Relaxed surfaces of WZr2HfC4 (R-3m)

Miller indices refer to the conventional cell with roughly a = 3.2 Å, c = 64.1 Å. A slab's termination, or an adsorbate's site, needn't be the most stable one. Unless it was free, the lattice is the bulk crystal's, which may come from another functional.

A (1 0 -1 10) slab (32 C, 8 Hf, 8 W and 16 Zr atoms), relaxed in r2SCAN:
64
Lattice="3.229 0 0 0 23.3197 0 0 0 28.3202" pbc="T T F"
C 0 18.939 7.794
Zr 1.614 17.776 8.864
W 0 20.369 9.012
C 1.614 21.857 9.022
Zr 0 0.111 9.374
C 1.614 1.763 9.587
Hf 0 3.342 9.972
C 1.614 4.976 10.231
C 0 16.71 10.207
C 1.614 19.576 10.224
Hf 0 6.546 10.652
C 1.614 8.214 10.907
Zr 0 9.762 11.329
W 1.614 21.452 11.387
Zr 0 18.657 11.539
Zr 1.614 15.789 11.555
C 0 22.934 11.618
C 1.614 11.622 11.676
Zr 1.614 1.239 11.88
C 0 2.885 12.15
W 0 12.835 12.214
Hf 1.614 4.491 12.515
C 0 20.673 12.707
C 0 6.083 12.838
C 1.614 17.681 12.847
C 0 14.828 13.041
Hf 1.614 7.67 13.205
C 0 9.264 13.53
W 0 22.516 13.841
Zr 1.614 10.847 13.926
C 1.614 0.741 14.114
Zr 1.614 19.792 14.104
C 0 12.519 14.206
Zr 0 16.788 14.216
Zr 0 2.413 14.394
W 1.614 14.063 14.479
C 1.614 3.996 14.79
Hf 0 5.59 15.115
C 1.614 21.752 15.279
C 1.614 7.177 15.482
C 0 18.898 15.474
C 1.614 15.907 15.613
Hf 0 8.769 15.805
W 1.614 0.425 16.106
C 1.614 10.374 16.17
Zr 0 12.021 16.44
C 0 1.638 16.645
C 1.614 13.646 16.702
Zr 1.614 17.922 16.781
Zr 0 20.79 16.765
W 0 15.128 16.933
Zr 1.614 3.498 16.991
C 0 5.046 17.413
Hf 1.614 6.714 17.668
C 0 8.284 18.089
C 0 17.004 18.096
C 1.614 19.869 18.114
Hf 1.614 9.918 18.348
C 0 11.497 18.733
Zr 1.614 13.149 18.946
C 0 14.722 19.298
W 1.614 16.211 19.308
Zr 0 18.804 19.456
C 1.614 17.641 20.526

A (10-14) slab (32 C, 8 Hf, 8 W and 16 Zr atoms), relaxed in r2SCAN:
64
Lattice="3.229 0 0 0 21.6985 0 0 0 30.1459" pbc="T T F"
W 0 3.994 7.942
C 1.614 5.362 8.271
C 1.614 2.815 8.717
Zr 0 6.851 8.948
C 1.614 8.358 9.548
Zr 0 1.652 9.86
W 1.614 4.411 10.324
Hf 0 9.814 10.288
C 1.614 0.43 10.941
C 1.614 11.312 10.904
C 0 5.796 10.964
C 0 3.322 11.403
Zr 1.614 7.308 11.652
Hf 0 12.766 11.651
Zr 0 20.982 12.138
C 0 8.844 12.29
C 1.614 14.287 12.269
Zr 1.614 2.13 12.556
W 0 4.888 12.995
Hf 1.614 10.308 13.015
Zr 0 15.773 13.018
C 1.614 19.736 13.272
C 0 0.906 13.68
C 1.614 6.263 13.709
C 0 11.815 13.675
C 1.614 17.362 13.664
C 1.614 3.845 14.123
Zr 0 7.778 14.383
Hf 1.614 13.296 14.378
W 0 18.694 14.37
Zr 1.614 21.434 14.882
C 0 14.799 15.05
C 1.614 9.302 15.096
Zr 0 2.667 15.264
W 1.614 5.407 15.776
Hf 0 10.805 15.768
Zr 1.614 16.323 15.762
C 0 20.256 16.023
C 0 17.838 16.437
C 1.614 1.497 16.466
C 0 6.739 16.482
C 1.614 12.286 16.471
C 0 4.365 16.874
Zr 1.614 8.328 17.128
Hf 0 13.793 17.131
W 1.614 19.213 17.151
Zr 0 0.272 17.59
C 0 9.814 17.877
C 1.614 15.257 17.856
Zr 1.614 3.119 18.008
Hf 1.614 11.335 18.495
Zr 0 16.793 18.494
C 1.614 20.779 18.743
C 0 1.972 19.205
C 0 12.789 19.242
C 1.614 18.305 19.182
W 0 19.69 19.822
Hf 1.614 14.287 19.857
Zr 1.614 0.75 20.286
C 0 15.743 20.598
Zr 1.614 17.25 21.198
C 0 21.286 21.429
C 0 18.739 21.875
W 1.614 20.107 22.204

A (10-17) slab (32 C, 8 Hf, 8 W and 16 Zr atoms), relaxed in r2SCAN with the first 26 atoms held:
64
Lattice="3.229 0 0 -1.6145 22.3494 0 0 0 28.1607" pbc="T T F"
C 0 7.634 11.816
C 1.614 16.275 12.102
Hf 1.614 9.205 12.311
W 0 17.714 12.637
Zr 1.614 1.056 12.849
C 0 10.767 12.809
Zr 1.614 20.477 12.768
W 0 3.819 12.98
Hf 1.614 12.328 13.307
C 1.614 5.258 13.516
C 0 13.899 13.802
Zr 0 6.861 14.001
C 0 0 14.146
C 0 19.43 14.063
C 1.614 2.919 14.229
Zr 1.614 15.488 14.291
C 1.614 8.451 14.49
C 0 17.091 14.777
Hf 0 10.022 14.985
W 1.614 18.531 15.312
Zr 0 21.293 15.443
Zr 0 1.873 15.524
C 1.614 11.583 15.483
W 1.614 4.635 15.655
Hf 0 13.144 15.981
C 0 6.075 16.19
Zr 0 21.833 7.64
W 0 2.274 8.015
C 1.614 3.676 8.16
Zr 0 5.237 8.695
C 1.614 20.766 8.688
C 1.614 1.246 9
C 1.614 6.816 9.127
Hf 0 8.347 9.687
C 1.614 9.917 10.114
Zr 0 19.676 10.139
Zr 0 0.211 10.24
W 1.614 2.998 10.344
Hf 0 11.458 10.67
C 0 4.457 10.823
C 1.614 13.048 11.089
Zr 1.614 6.043 11.343
C 1.614 18.599 11.368
C 0 21.474 11.466
C 0 2.109 11.602
Zr 0 14.616 11.653
C 1.614 14.693 16.51
Zr 1.614 7.81 16.673
C 1.614 20.261 16.721
C 1.614 0.825 16.811
C 0 4.637 16.817
Zr 0 16.293 16.95
C 0 9.295 17.208
C 1.614 17.873 17.444
Hf 1.614 10.918 17.627
W 0 19.322 17.918
Zr 1.614 22.112 18.049
C 0 12.409 18.195
Hf 1.614 13.992 18.619
C 0 15.508 19.171
C 0 21.101 19.319
Zr 1.614 17.084 19.58
C 0 18.632 20.08
W 1.614 20.029 20.237

A (1 0 -1 16) slab (40 C, 10 Hf, 10 W and 20 Zr atoms), relaxed in r2SCAN:
80
Lattice="3.229 0 0 0 26.0643 0 0 0 25.812" pbc="T T F"
C 0 11.776 7.65
Zr 1.614 6.285 7.786
C 1.614 21.464 8.225
C 1.614 24.787 8.243
C 1.614 2.221 8.342
C 1.614 8.267 8.312
C 1.614 14.891 8.33
C 1.614 18.18 8.256
Hf 0 19.809 8.304
Hf 0 23.106 8.313
Zr 0 0.347 8.352
Zr 0 16.5 8.375
W 0 3.526 8.628
W 0 13.399 8.587
Zr 1.614 10.684 8.827
C 0 5.69 9.168
Zr 0 7.943 9.83
C 1.614 12.896 9.923
C 0 10.092 10.512
C 0 19.801 10.525
C 0 23.09 10.532
C 0 0.295 10.589
C 0 3.636 10.644
Zr 1.614 18.136 10.601
Hf 1.614 21.446 10.556
Hf 1.614 24.72 10.594
Zr 1.614 1.92 10.7
W 1.614 5.23 10.68
W 1.614 14.996 10.736
C 0 16.489 10.667
C 1.614 7.261 11.428
Zr 0 12.255 11.372
Zr 1.614 9.482 12.112
C 0 14.481 12.172
C 1.614 21.42 12.842
Hf 0 0.259 12.945
Zr 0 3.577 12.944
C 1.614 5.251 12.885
W 0 6.772 12.904
C 1.614 11.664 12.906
W 0 16.555 12.908
C 1.614 18.077 12.927
Zr 0 19.751 12.868
Hf 0 23.068 12.867
C 1.614 24.696 12.906
C 1.614 1.908 12.97
C 0 8.846 13.64
Zr 1.614 13.846 13.7
Zr 0 11.073 14.44
C 1.614 16.066 14.384
C 0 6.838 15.145
W 1.614 8.332 15.076
W 1.614 18.097 15.132
Zr 1.614 21.408 15.112
Zr 1.614 5.192 15.211
C 0 19.691 15.168
C 0 23.033 15.223
Hf 1.614 24.671 15.218
C 0 0.237 15.28
Hf 1.614 1.881 15.256
C 0 3.527 15.287
C 0 13.235 15.3
C 1.614 10.432 15.889
Zr 0 15.385 15.982
C 0 17.637 16.644
Zr 1.614 12.643 16.985
W 0 9.928 17.225
W 0 19.801 17.184
Zr 0 6.827 17.437
Hf 0 0.222 17.499
Hf 0 3.518 17.508
C 1.614 8.436 17.482
C 1.614 15.06 17.5
C 1.614 21.106 17.47
Zr 0 22.98 17.46
C 1.614 1.863 17.587
C 1.614 5.148 17.556
C 1.614 24.605 17.569
Zr 1.614 17.042 18.026
C 0 11.552 18.162
